Relaxed structures from a DFT study of one CH4 molecule in amorphous SiO2

They can include metastable forms, forms that only their symmetry keeps from distorting, and reference structures, such as a clean host or a free molecule. Many lattices were held, and may come from another functional. Learned potentials proposed many of the starting structures, and made any amorphous part.

A cell of the film with one added CH4 (1 C, 4 H, 72 O and 36 Si atoms), relaxed in r2SCAN+rVV10:
113
Lattice="11.3752 -0.1831 0.0838 -0.1831 11.777 0.3769 0.0838 0.3769 11.9592" pbc="T T T"
O 2.445 0.175 0.282
Si 6.571 1.873 0.274
Si 2.947 10.492 0.506
Si 1.826 1.614 0.703
O 10.873 10.853 0.672
O 5.271 1.689 1.218
O 7.77 2.399 1.197
Si 3.939 5.639 1.317
O 0.389 1.677 1.435
O 4.557 4.187 1.631
O 2.809 2.277 1.795
Si 9.664 5.678 1.762
O 5.007 6.683 1.906
O 3.475 9.971 1.922
O 2.481 5.838 1.969
O 9.106 9.676 2.01
Si 4.333 2.667 2.11
O 11.229 5.487 2.127
Si 10.58 10.308 2.178
O 8.802 4.46 2.382
O 9.137 7.047 2.385
O 6.855 8.413 2.445
Si 8.332 2.936 2.603
O 0.26 9.361 2.57
Si 8.438 8.427 2.755
Si 10.988 1.27 2.911
O 9.56 1.972 2.939
Si 1.192 5.852 2.934
Si 5.677 7.506 3.091
O 10.613 11.44 3.345
Si 3.725 9.774 3.484
O 4.66 2.552 3.694
O 7.251 2.818 3.804
O 1.149 7.233 3.781
O 4.565 8.433 3.787
O 1.328 4.603 3.965
Si 0.92 8.825 3.957
O 4.597 11.024 4.025
O 0.42 2.096 4.077
O 6.301 6.553 4.239
O 2.308 9.614 4.233
O 8.735 8.649 4.316
Si 5.945 2.388 4.676
Si 0.418 3.557 4.791
O 10.291 3.998 4.977
O 7.076 10.512 5.053
O -0.017 9.145 5.214
O 5.983 0.879 5.25
Si 5.592 11.1 5.303
O 8.609 6.045 5.353
Si 7.111 6.627 5.639
Si 8.022 9.327 5.584
O 5.856 3.282 6.021
Si 9.438 4.844 6.057
O 0.972 3.36 6.292
O 7.153 8.127 6.252
O 4.968 10.151 6.454
O 9.184 9.833 6.57
O 8.34 3.874 6.747
Si 10.735 9.379 6.719
O 6.415 5.702 6.758
Si 6.762 4.141 7.045
O 10.453 5.472 7.141
O 2.693 11.081 7.152
O 0.099 10.829 7.284
O 2.978 8.465 7.394
Si 3.747 9.905 7.466
Si 0.64 2.59 7.656
O 10.838 8.09 7.678
O 1.52 1.252 7.764
H 4.342 1.466 7.935
O 10.444 1.924 7.876
O 1.337 6.476 8.043
Si 1.387 11.434 8.036
Si 11.102 6.566 8.132
O 6.524 3.874 8.608
Si 2.524 7.438 8.583
O 0.941 3.554 8.923
C 4.305 1.703 9
O 4.293 10.015 8.962
H 3.969 2.734 9.127
O 3.853 6.69 9.128
Si 9.959 1.272 9.28
O 8.376 0.957 9.374
H 5.301 1.597 9.429
H 3.609 1.033 9.504
O 1.595 10.761 9.493
O 10.376 6.454 9.57
O 1.836 8.187 9.854
O 10.565 11.662 9.959
Si 6.906 4.485 10.06
O 6.481 10.694 10.124
O 8.515 4.71 10.209
O 6.133 5.899 10.269
Si 5.076 9.945 10.348
Si 0.404 3.381 10.449
Si 4.807 6.816 10.444
O 10.478 2.214 10.498
Si 1.248 9.532 10.489
Si 9.857 5.473 10.738
O 5.235 8.368 10.722
Si 7.522 11.687 10.825
O 11.015 9.297 10.852
O 6.389 3.379 11.114
O 11.149 4.557 11.108
Si 10.283 10.697 11.238
O 1.663 2.864 11.32
O 8.678 10.701 11.398
O 4.293 10.819 11.461
O 7.02 0.81 11.6
O 3.932 6.266 11.689
O 1.958 9.799 11.91
O 9.509 6.208 12.127

A cell of the film with one added CH4 (1 C, 4 H, 72 O and 36 Si atoms), relaxed in r2SCAN+rVV10:
113
Lattice="11.3752 -0.1831 0.0838 -0.1831 11.777 0.3769 0.0838 0.3769 11.9592" pbc="T T T"
O 2.454 0.189 0.298
Si 6.559 1.877 0.27
Si 2.957 10.508 0.511
Si 1.822 1.625 0.709
O 10.879 10.861 0.665
O 5.269 1.677 1.227
O 7.757 2.43 1.181
Si 3.944 5.627 1.329
O 0.389 1.671 1.445
O 4.578 4.181 1.645
Si 9.647 5.663 1.747
O 2.806 2.298 1.795
O 4.998 6.675 1.933
O 3.508 9.976 1.917
O 2.479 5.809 1.967
O 9.111 9.659 1.98
Si 4.335 2.662 2.118
O 11.222 5.481 2.064
Si 10.58 10.296 2.163
O 8.804 4.454 2.408
O 9.137 7.037 2.374
O 6.859 8.407 2.423
Si 8.325 2.929 2.599
O 0.259 9.35 2.558
Si 8.441 8.419 2.737
Si 10.974 1.247 2.91
O 9.548 1.953 2.918
Si 1.167 5.823 2.901
Si 5.694 7.504 3.098
O 10.597 11.419 3.337
Si 3.736 9.766 3.481
O 4.655 2.538 3.703
O 7.246 2.792 3.799
O 1.111 7.202 3.754
O 4.594 8.439 3.799
O 1.266 4.555 3.909
Si 0.916 8.799 3.94
O 4.584 11.024 4.04
O 0.395 2.049 4.094
O 6.351 6.565 4.24
O 2.313 9.573 4.21
O 8.741 8.656 4.296
Si 5.944 2.374 4.681
Si 0.401 3.518 4.789
H 3.868 5.305 4.826
O 10.276 3.947 5.009
O 7.073 10.507 5.05
O 0 9.127 5.21
O 5.979 0.869 5.267
Si 5.588 11.09 5.311
O 8.645 6.029 5.358
H 2.516 6.185 5.591
Si 7.156 6.629 5.643
Si 8.042 9.336 5.571
C 3.468 5.69 5.766
O 5.869 3.288 6.012
Si 9.448 4.822 6.082
H 4.173 6.398 6.196
O 0.995 3.336 6.279
O 7.2 8.127 6.259
H 3.321 4.853 6.452
O 9.212 9.859 6.542
O 4.972 10.124 6.455
Si 10.754 9.383 6.71
O 8.348 3.868 6.79
O 6.465 5.709 6.77
Si 6.764 4.139 7.052
O 10.475 5.458 7.15
O 2.723 11.104 7.165
O 0.133 10.826 7.278
O 2.941 8.488 7.422
Si 3.751 9.905 7.474
Si 0.663 2.584 7.655
O 10.825 8.093 7.674
O 1.557 1.257 7.798
O 10.468 1.911 7.861
Si 1.41 11.437 8.047
O 1.319 6.487 8.093
Si 11.085 6.572 8.146
O 6.466 3.858 8.603
Si 2.515 7.448 8.611
O 0.945 3.561 8.916
O 4.313 10.005 8.964
O 3.856 6.709 9.139
Si 9.968 1.267 9.264
O 8.383 0.956 9.357
O 1.61 10.753 9.499
O 10.323 6.462 9.566
O 1.847 8.186 9.898
O 10.573 11.657 9.947
Si 6.873 4.472 10.051
O 6.485 10.7 10.128
O 8.488 4.678 10.184
O 6.13 5.902 10.266
Si 0.398 3.387 10.441
Si 5.081 9.95 10.357
O 10.48 2.21 10.484
Si 4.809 6.823 10.456
Si 1.256 9.538 10.509
Si 9.818 5.458 10.723
O 5.235 8.375 10.747
Si 7.528 11.697 10.818
O 11.02 9.3 10.858
O 6.345 3.371 11.104
O 11.126 4.561 11.085
Si 10.288 10.702 11.232
O 1.65 2.873 11.326
O 8.684 10.712 11.391
O 4.287 10.848 11.444
O 7.029 0.82 11.594
O 3.944 6.262 11.702
O 1.959 9.817 11.93
O 9.449 6.171 12.118

A cell of the film with one added CH4 (1 C, 4 H, 72 O and 36 Si atoms), relaxed in r2SCAN+rVV10:
113
Lattice="11.3752 -0.1831 0.0838 -0.1831 11.777 0.3769 0.0838 0.3769 11.9592" pbc="T T T"
Si 6.572 1.885 0.274
O 2.412 0.155 0.352
Si 2.929 10.488 0.515
Si 1.808 1.613 0.715
O 10.892 10.854 0.656
O 5.268 1.69 1.214
O 7.753 2.454 1.195
Si 3.938 5.639 1.319
O 0.372 1.706 1.444
O 4.58 4.194 1.625
O 2.805 2.307 1.776
Si 9.682 5.682 1.759
O 5.023 6.697 1.858
O 3.519 9.941 1.899
O 2.505 5.828 2.021
O 9.13 9.666 1.973
Si 4.333 2.676 2.102
O 11.251 5.506 2.116
Si 10.597 10.308 2.164
O 8.838 4.463 2.399
O 9.146 7.045 2.385
O 6.873 8.421 2.44
Si 8.327 2.951 2.609
O 0.279 9.369 2.572
Si 8.459 8.433 2.739
Si 10.967 1.271 2.913
O 9.528 1.951 2.941
Si 1.195 5.853 2.954
Si 5.696 7.495 3.06
O 10.612 11.439 3.33
Si 3.759 9.758 3.466
O 4.652 2.561 3.688
O 7.242 2.849 3.808
O 1.156 7.238 3.794
O 4.585 8.408 3.777
O 1.298 4.604 3.986
Si 0.944 8.833 3.958
O 4.641 11.004 3.998
O 0.396 2.091 4.083
O 6.322 6.515 4.184
O 2.339 9.617 4.214
O 8.783 8.687 4.29
Si 5.936 2.403 4.673
Si 0.4 3.546 4.809
O 10.27 3.972 5.01
O 7.117 10.547 5.065
O 5.98 0.89 5.233
O 0.024 9.156 5.226
Si 5.617 11.107 5.29
O 8.615 6.047 5.35
Si 7.109 6.625 5.596
Si 8.052 9.338 5.561
O 5.847 3.292 6.024
Si 9.43 4.849 6.075
O 7.137 8.14 6.161
O 0.974 3.335 6.301
O 4.98 10.161 6.437
O 9.212 9.802 6.573
O 6.397 5.726 6.726
Si 10.77 9.373 6.731
O 8.323 3.906 6.788
Si 6.736 4.17 7.048
O 10.461 5.483 7.14
O 2.716 11.101 7.18
O 0.123 10.832 7.3
O 2.987 8.478 7.38
Si 3.767 9.913 7.458
Si 0.639 2.577 7.67
O 10.892 8.085 7.693
O 1.549 1.259 7.822
O 10.448 1.886 7.86
O 1.379 6.462 8.017
Si 11.145 6.552 8.134
Si 1.406 11.438 8.065
O 6.464 3.924 8.61
Si 2.543 7.445 8.568
H 8.201 7.205 8.675
H 6.989 8.486 8.758
O 0.892 3.564 8.931
O 4.334 9.992 8.948
H 8.708 8.88 8.978
O 3.875 6.715 9.126
C 7.935 8.139 9.171
Si 9.949 1.233 9.259
O 8.365 0.923 9.357
O 1.61 10.752 9.517
O 10.464 6.402 9.589
O 1.839 8.18 9.84
O 10.557 11.623 9.936
Si 6.877 4.506 10.068
O 8.49 4.744 10.196
H 7.844 7.976 10.245
O 6.458 10.695 10.183
O 6.098 5.906 10.338
Si 5.045 9.956 10.373
O 10.455 2.169 10.486
Si 0.37 3.347 10.459
Si 4.772 6.83 10.48
Si 1.252 9.515 10.497
Si 9.856 5.458 10.745
O 5.154 8.388 10.802
Si 7.523 11.683 10.844
O 11.017 9.277 10.857
O 6.379 3.363 11.09
O 11.099 4.494 11.162
Si 10.286 10.682 11.234
O 1.644 2.818 11.303
O 8.684 10.696 11.405
O 4.233 10.885 11.42
O 7.054 0.821 11.624
O 3.868 6.256 11.694
O 1.954 9.774 11.925
O 9.51 6.212 12.126

A cell of the film with one added CH4 (1 C, 4 H, 72 O and 36 Si atoms), relaxed in r2SCAN+rVV10:
113
Lattice="11.3752 -0.1831 0.0838 -0.1831 11.777 0.3769 0.0838 0.3769 11.9592" pbc="T T T"
O 2.449 0.171 0.265
Si 6.558 1.862 0.255
Si 2.945 10.485 0.499
Si 1.826 1.61 0.667
O 10.864 10.833 0.689
O 7.789 2.412 1.123
O 5.287 1.685 1.24
Si 3.954 5.64 1.318
O 0.392 1.668 1.404
O 4.57 4.187 1.636
O 2.813 2.292 1.747
Si 9.682 5.701 1.763
O 5.032 6.677 1.907
O 3.49 9.978 1.913
O 2.498 5.851 1.972
O 9.087 9.678 2.035
Si 4.333 2.668 2.107
O 11.243 5.519 2.156
Si 10.567 10.297 2.198
O 8.821 4.458 2.332
O 9.116 7.045 2.408
Si 8.342 2.935 2.538
O 6.845 8.42 2.522
O 0.231 9.341 2.604
Si 8.435 8.428 2.794
Si 10.992 1.272 2.881
O 9.561 1.967 2.892
Si 1.217 5.867 2.951
Si 5.658 7.496 3.123
O 10.621 11.444 3.348
Si 3.723 9.776 3.477
O 4.648 2.551 3.696
O 7.244 2.802 3.72
O 1.19 7.245 3.807
O 4.514 8.406 3.786
O 0.427 2.113 4.035
O 1.366 4.611 3.976
Si 0.926 8.832 3.984
O 4.631 11.001 4.01
O 2.3 9.66 4.225
O 6.249 6.546 4.291
O 8.771 8.656 4.347
Si 5.968 2.382 4.636
Si 0.421 3.562 4.764
O 10.31 4.038 4.905
O 7.094 10.5 5.087
O 6.001 0.876 5.219
O 8.598 6.044 5.304
O 0.012 9.135 5.262
Si 5.607 11.092 5.3
Si 8.049 9.321 5.617
Si 7.113 6.619 5.658
O 5.957 3.28 5.977
Si 9.471 4.875 6.002
O 0.904 3.321 6.283
O 7.178 8.116 6.275
O 4.955 10.161 6.451
O 9.208 9.835 6.604
O 8.425 3.877 6.727
O 6.479 5.679 6.803
Si 10.762 9.392 6.761
Si 6.846 4.109 7.037
O 10.49 5.537 7.059
O 2.726 11.148 7.219
O 0.133 10.851 7.306
O 2.923 8.51 7.378
H 3.866 3.008 7.544
Si 3.741 9.924 7.472
H 2.711 4.372 7.589
Si 0.583 2.579 7.663
O 10.857 8.118 7.743
O 1.522 1.286 7.848
H 4.42 4.694 7.767
O 10.409 1.855 7.864
C 3.638 3.975 7.992
O 1.35 6.484 8.042
Si 11.115 6.57 8.125
Si 1.401 11.466 8.089
O 6.635 3.792 8.596
Si 2.512 7.477 8.58
O 0.79 3.593 8.912
O 4.306 9.948 8.964
H 3.546 3.87 9.075
O 3.86 6.775 9.125
Si 9.929 1.233 9.281
O 8.349 0.919 9.368
O 10.376 6.38 9.547
O 1.596 10.771 9.538
O 1.808 8.193 9.858
O 10.545 11.633 9.975
Si 6.9 4.45 10.053
O 6.477 10.669 10.122
O 6.104 5.859 10.209
O 8.491 4.706 10.288
Si 4.814 6.813 10.44
Si 5.079 9.914 10.356
O 10.423 2.185 10.503
Si 0.338 3.363 10.457
Si 1.233 9.531 10.514
Si 9.849 5.468 10.765
O 5.267 8.35 10.763
Si 7.504 11.665 10.833
O 11.001 9.281 10.875
O 6.327 3.348 11.086
O 11.107 4.52 11.177
O 1.636 2.832 11.267
Si 10.264 10.679 11.26
O 8.661 10.688 11.423
O 4.277 10.812 11.435
O 6.99 0.788 11.597
O 3.946 6.252 11.687
O 1.949 9.781 11.935
O 9.551 6.274 12.127

A cell of the film with one added CH4 (1 C, 4 H, 72 O and 36 Si atoms), relaxed in r2SCAN+rVV10:
113
Lattice="11.3752 -0.1831 0.0838 -0.1831 11.777 0.3769 0.0838 0.3769 11.9592" pbc="T T T"
Si 6.403 1.89 0.25
O 2.331 0.149 0.361
Si 2.846 10.476 0.542
Si 1.686 1.603 0.688
O 10.85 10.839 0.685
O 5.095 1.626 1.169
O 7.481 2.646 1.163
Si 3.898 5.619 1.342
O 0.247 1.68 1.415
O 4.514 4.154 1.577
O 2.667 2.354 1.728
Si 9.643 5.625 1.829
O 5.055 6.609 1.862
O 3.466 9.956 1.919
O 9.175 9.516 1.963
Si 4.211 2.653 2.061
O 11.237 5.521 2.108
O 2.502 5.84 2.108
Si 10.59 10.253 2.186
O 6.857 8.395 2.424
O 8.886 4.353 2.47
O 9.078 6.936 2.544
Si 8.183 2.911 2.579
O 0.314 9.373 2.623
O 9.257 1.733 2.727
Si 10.767 1.232 2.836
Si 8.431 8.372 2.789
Si 1.155 5.848 2.99
Si 5.694 7.454 3.05
O 10.538 11.395 3.337
H 2.263 0.709 3.461
Si 3.756 9.711 3.467
O 4.558 2.554 3.641
O 4.544 8.335 3.732
O 7.15 2.814 3.825
O 1.089 7.215 3.859
O 4.714 10.92 3.949
O 0.042 2.181 4.005
O 1.215 4.579 4.002
Si 0.941 8.819 4.018
O 6.338 6.541 4.219
O 8.686 8.732 4.331
O 2.365 9.548 4.27
C 2.309 0.701 4.55
Si 5.815 2.402 4.661
Si 0.227 3.574 4.789
H 3.166 0.132 4.872
H 1.407 0.239 4.948
H 2.407 1.722 4.912
O 10.154 4.097 5.016
O 7.089 10.624 5.206
O 5.814 0.898 5.253
O 0.014 9.183 5.275
Si 5.555 11.103 5.32
O 8.577 6.165 5.513
Si 8 9.374 5.632
Si 7.044 6.686 5.67
O 5.708 3.327 5.987
Si 9.328 4.884 6.147
O 7.055 8.199 6.244
O 0.805 3.261 6.263
O 4.837 10.144 6.409
O 9.185 9.813 6.622
O 8.186 3.907 6.744
O 6.283 5.756 6.74
Si 10.726 9.338 6.785
Si 6.606 4.187 7.02
O 10.36 5.377 7.282
O 2.863 8.456 7.41
O 0.102 10.738 7.431
O 2.681 11.095 7.385
Si 3.697 9.864 7.505
Si 0.493 2.545 7.659
O 10.755 8.01 7.689
O 1.424 1.249 7.861
O 10.31 1.835 7.858
O 1.251 6.443 8.135
Si 11.011 6.514 8.224
Si 1.338 11.427 8.203
O 6.356 3.924 8.58
Si 2.431 7.441 8.622
O 0.741 3.556 8.903
O 4.35 9.862 8.957
O 3.772 6.72 9.167
Si 9.827 1.204 9.272
O 8.247 0.888 9.382
O 10.266 6.442 9.659
O 1.533 10.809 9.686
O 1.754 8.212 9.883
O 10.452 11.609 9.969
Si 6.749 4.469 10.056
O 8.358 4.7 10.253
O 6 5.881 10.338
O 6.396 10.653 10.259
Si 0.239 3.338 10.437
Si 4.988 9.902 10.413
O 10.319 2.167 10.482
Si 4.687 6.812 10.51
Si 1.164 9.516 10.589
Si 9.712 5.441 10.799
O 5.124 8.346 10.862
O 10.925 9.265 10.909
Si 7.44 11.67 10.905
O 6.184 3.291 11.005
O 10.988 4.491 11.149
O 1.514 2.784 11.264
Si 10.205 10.678 11.28
O 4.122 10.838 11.41
O 8.609 10.708 11.483
O 6.992 0.826 11.682
O 3.772 6.262 11.728
O 1.863 9.732 12.024
O 9.394 6.162 12.208

A cell of the film with one added CH4 (1 C, 4 H, 72 O and 36 Si atoms), relaxed in r2SCAN+rVV10:
113
Lattice="11.3752 -0.1831 0.0838 -0.1831 11.777 0.3769 0.0838 0.3769 11.9592" pbc="T T T"
O 2.599 0.174 0.192
Si 6.703 1.827 0.266
Si 3.073 10.476 0.445
Si 2.003 1.597 0.684
O 10.947 10.794 0.68
O 7.93 2.391 1.13
O 5.439 1.655 1.258
Si 4.034 5.599 1.279
O 0.561 1.619 1.393
O 4.655 4.149 1.606
Si 9.757 5.697 1.704
O 2.969 2.194 1.826
O 2.565 5.791 1.912
O 5.092 6.651 1.871
O 3.574 9.954 1.869
O -0.067 5.665 2.035
Si 4.481 2.636 2.125
O 9.113 9.747 2.08
Si 10.62 10.315 2.198
O 8.85 4.514 2.332
O 9.237 7.101 2.251
Si 8.473 2.959 2.531
O 6.918 8.38 2.489
O 0.265 9.337 2.588
O 9.773 2.087 2.825
Si 8.509 8.421 2.751
Si 11.145 1.289 2.869
Si 1.291 5.839 2.901
Si 5.724 7.463 3.085
O 10.697 11.47 3.338
Si 3.794 9.746 3.433
O 4.817 2.551 3.708
O 7.408 2.765 3.737
O 1.276 7.232 3.729
O 4.582 8.376 3.749
Si 0.994 8.809 3.938
O 0.581 2.101 4.038
O 1.435 4.613 3.959
O 4.705 10.963 3.975
O 6.299 6.49 4.239
O 2.365 9.641 4.171
O 8.855 8.528 4.318
Si 6.13 2.316 4.639
H 8.825 0.429 4.744
Si 0.541 3.547 4.78
O 10.407 3.973 4.961
O 7.164 10.353 5.003
O 6.148 0.788 5.154
O 8.633 5.939 5.25
O 0.094 9.082 5.234
Si 5.708 11.011 5.243
Si 7.154 6.529 5.61
Si 8.125 9.199 5.58
C 9.235 0.836 5.664
H 9.171 1.919 5.655
H 10.275 0.531 5.77
O 6.104 3.153 6.018
Si 9.558 4.856 6.014
O 7.241 8.015 6.249
O 1.082 3.336 6.288
O 5.067 10.096 6.41
H 8.673 0.452 6.517
O 9.274 9.689 6.591
O 6.491 5.601 6.744
Si 10.856 9.359 6.729
O 8.532 3.911 6.839
O 10.595 5.609 6.986
Si 6.924 4.068 7.059
O 2.795 11.036 7.102
O 0.184 10.873 7.218
O 3.084 8.424 7.379
Si 3.852 9.864 7.43
Si 0.807 2.574 7.671
O 1.689 1.23 7.763
O 11.066 8.144 7.764
O 10.617 1.929 7.952
O 1.463 6.424 8.045
Si 1.498 11.41 7.989
Si 11.24 6.575 8.1
O 6.632 3.781 8.608
Si 2.651 7.392 8.572
O 1.142 3.537 8.929
O 4.419 9.994 8.918
O 3.993 6.653 9.094
Si 10.137 1.256 9.343
O 8.546 0.963 9.436
O 1.689 10.685 9.421
O 10.439 6.377 9.486
O 1.975 8.131 9.857
O 10.698 11.614 9.977
Si 7.015 4.412 10.053
O 6.608 10.695 10.074
O 8.628 4.616 10.211
O 6.263 5.842 10.245
Si 5.213 9.915 10.297
Si 4.946 6.777 10.41
Si 0.6 3.383 10.458
Si 1.36 9.484 10.451
O 10.709 2.17 10.555
Si 9.969 5.418 10.691
O 5.382 8.335 10.666
O 11.131 9.238 10.838
Si 7.653 11.653 10.823
O 6.466 3.312 11.098
O 11.295 4.555 11.065
Si 10.393 10.631 11.236
O 1.869 2.926 11.349
O 8.786 10.624 11.373
O 4.423 10.786 11.408
O 7.139 0.751 11.611
O 4.059 6.234 11.651
O 2.067 9.796 11.863
O 9.631 6.183 12.063

A cell of the film with one added CH4 (1 C, 4 H, 72 O and 36 Si atoms), relaxed in r2SCAN+rVV10:
113
Lattice="11.7281 0.0129 -0.0083 0.0129 11.4017 0.174 -0.0083 0.174 11.5722" pbc="T T T"
Si 3.393 1.827 0.226
Si 11.462 8.78 0.223
Si 2.351 10.306 0.247
O 2.458 0.519 0.265
O 3.637 5.275 0.4
Si 5.242 5.379 0.515
O 0.784 9.96 0.498
O 8.782 6.445 0.841
O 7.836 11.149 0.938
O 11.37 3.277 1.021
O 3.209 9.465 1.349
O 10.854 8.039 1.541
O 5.846 9.439 1.535
O 3.824 2.445 1.669
Si 9.358 7.496 1.932
Si 7.328 9.973 1.927
O 8.353 8.745 2.039
O 5.472 5.632 2.101
Si 4.466 9.838 2.298
Si 0.065 3.675 2.527
O 4.367 11.421 2.487
Si 4.492 1.513 2.818
O 1.598 3.262 2.781
H 0.694 0.186 2.935
O 11.643 5.279 2.879
O 6.074 1.771 3.051
O 8.695 1.378 3.321
O 9.476 6.688 3.333
O 7.168 10.672 3.382
O 10.804 2.868 3.473
Si 4.913 5.547 3.633
Si 7.231 0.803 3.681
H 10.92 10.866 3.68
O 3.832 4.362 3.792
O 4.457 9.277 3.798
H 0.734 9.971 3.864
C 0.263 10.956 3.881
Si 2.696 3.23 3.974
Si 10.807 6.059 4.028
O 3.542 1.835 4.092
Si 9.412 2.563 4.17
O 8.319 3.769 4.184
O 4.144 6.827 4.241
O 6.252 5.404 4.522
O 11.507 7.316 4.796
H 0.412 11.421 4.859
Si 4.107 8.254 4.984
O 10.495 4.991 5.222
O 7.029 0.803 5.276
O 1.816 3.358 5.32
Si 7.305 4.456 5.255
O 2.634 8.637 5.551
O 9.736 2.111 5.682
O 6.432 3.304 5.982
O 9.602 8.833 5.969
Si 10.923 7.915 6.199
O 5.112 8.333 6.26
O 8.174 5.276 6.357
Si 6.668 1.795 6.492
Si 9.769 5.284 6.661
Si 2.065 3.693 6.866
O 2.254 5.304 6.935
O 0.402 8.682 6.942
O 9.35 11.147 6.894
Si 9.373 1.302 7.032
Si 2.01 8.819 7.032
O 5.324 1.238 7.144
O 10.338 6.714 7.126
O 7.194 9.567 7.134
Si 8.811 9.661 7.119
O 3.393 2.986 7.402
O 7.906 1.78 7.538
Si 5.808 8.862 7.626
O 2.381 10.228 7.736
O 0.846 3.229 7.804
O 10.114 4.202 7.794
O 2.701 7.672 7.98
O 10.5 1.636 8.131
Si 4.373 2.009 8.191
Si 2.234 6.165 8.294
Si 11.111 3.103 8.437
O 4.869 9.902 8.464
O 9.305 9.143 8.578
O 6.139 7.634 8.654
O 0.711 6.243 8.834
O 3.557 0.798 8.893
Si 3.456 10.585 8.909
O 5.318 2.935 9.146
O 3.085 5.383 9.434
O 11.184 3.269 10.032
O 7.893 6.111 9.985
O 8.487 11.202 10.042
Si 6.822 7.337 10.098
Si 8.874 9.621 10.057
O 2.897 10.069 10.345
O 10.432 6.168 10.448
Si 0.266 6.408 10.371
O 7.615 8.704 10.554
O 7.323 2.035 10.704
Si 5.887 2.744 10.659
O 2.693 3.192 10.936
Si 2.628 4.814 10.898
O 0.567 7.898 10.9
O 10.143 9.485 11.028
Si 8.33 0.845 11.11
Si 9.027 5.74 11.079
O 4.861 1.624 11.241
O 1.144 5.354 11.234
O 5.768 6.832 11.229
Si 10.338 3.096 11.402
O 9.105 4.165 11.424
O 9.72 1.597 11.501
O 5.876 4.162 11.477

A cell of the film with one added CH4 (1 C, 4 H, 72 O and 36 Si atoms), relaxed in r2SCAN+rVV10:
113
Lattice="11.7281 0.0129 -0.0083 0.0129 11.4017 0.174 -0.0083 0.174 11.5722" pbc="T T T"
Si 3.379 1.85 0.232
Si 11.439 8.794 0.238
Si 2.317 10.349 0.231
O 2.422 0.558 0.27
O 3.638 5.271 0.385
Si 5.237 5.384 0.519
O 0.767 9.966 0.534
O 8.766 6.421 0.839
O 7.847 11.155 0.937
O 11.365 3.237 1.02
O 3.231 9.53 1.288
H 1.465 6.89 1.547
O 10.819 8.028 1.538
O 5.84 9.461 1.499
O 3.84 2.453 1.673
Si 9.325 7.481 1.93
Si 7.322 9.975 1.912
H 3.121 7.228 2.045
O 8.325 8.733 2.024
O 5.454 5.666 2.102
Si 4.466 9.854 2.271
C 2.115 7.034 2.405
Si 0.054 3.643 2.524
O 4.372 11.427 2.521
Si 4.502 1.524 2.831
O 1.613 3.324 2.768
O 11.52 5.231 2.849
H 2.106 6.127 3.004
H 1.76 7.87 3.01
O 6.086 1.77 3.08
O 8.714 1.326 3.341
O 9.424 6.69 3.343
O 7.149 10.659 3.373
O 10.862 2.772 3.486
Si 7.237 0.78 3.696
Si 4.961 5.54 3.654
O 4.437 9.222 3.742
O 3.862 4.37 3.805
Si 2.705 3.256 3.968
Si 10.755 6.041 4.022
O 3.535 1.852 4.091
Si 9.46 2.5 4.181
O 8.387 3.722 4.187
O 4.274 6.795 4.388
O 6.335 5.338 4.465
O 11.472 7.3 4.777
Si 4.136 8.268 4.998
Si 7.358 4.407 5.245
O 10.504 4.97 5.226
O 7.046 0.759 5.293
O 1.814 3.385 5.308
O 2.644 8.628 5.533
O 9.78 2.066 5.696
O 6.474 3.266 5.972
O 9.584 8.811 5.991
Si 10.916 7.899 6.193
O 5.119 8.455 6.276
O 8.196 5.238 6.363
Si 6.7 1.764 6.505
Si 9.788 5.262 6.669
Si 2.084 3.71 6.853
O 2.246 5.324 6.926
O 0.406 8.675 6.911
O 9.404 11.121 6.931
Si 2.015 8.823 7.01
Si 9.413 1.277 7.055
O 10.349 6.697 7.128
O 5.352 1.236 7.17
O 7.208 9.613 7.198
Si 8.826 9.65 7.153
O 3.434 3.019 7.354
O 7.942 1.756 7.547
Si 5.807 8.922 7.663
O 2.39 10.241 7.693
O 0.886 3.222 7.808
O 10.146 4.182 7.798
O 2.701 7.687 7.975
O 10.539 1.623 8.151
Si 4.381 2.034 8.178
Si 2.227 6.181 8.287
Si 11.151 3.092 8.442
O 4.86 9.944 8.514
O 9.321 9.115 8.607
O 6.124 7.665 8.664
O 0.705 6.267 8.825
O 3.522 0.841 8.861
Si 3.426 10.625 8.892
O 5.31 2.959 9.149
O 3.072 5.391 9.425
O 11.218 3.271 10.035
O 7.876 6.108 9.979
O 8.457 11.197 10.026
Si 6.812 7.342 10.101
Si 8.866 9.621 10.07
O 2.814 10.125 10.311
O 10.415 6.177 10.432
Si 0.247 6.429 10.357
O 7.614 8.698 10.57
O 7.306 2.033 10.705
Si 5.874 2.752 10.662
O 2.672 3.209 10.943
Si 2.613 4.829 10.89
O 0.528 7.925 10.884
Si 8.319 0.843 11.094
Si 9.016 5.733 11.067
O 10.125 9.53 11.057
O 4.837 1.634 11.23
O 1.132 5.381 11.225
O 5.757 6.836 11.228
Si 10.344 3.085 11.386
O 9.113 4.157 11.398
O 9.717 1.59 11.461
O 5.879 4.164 11.493
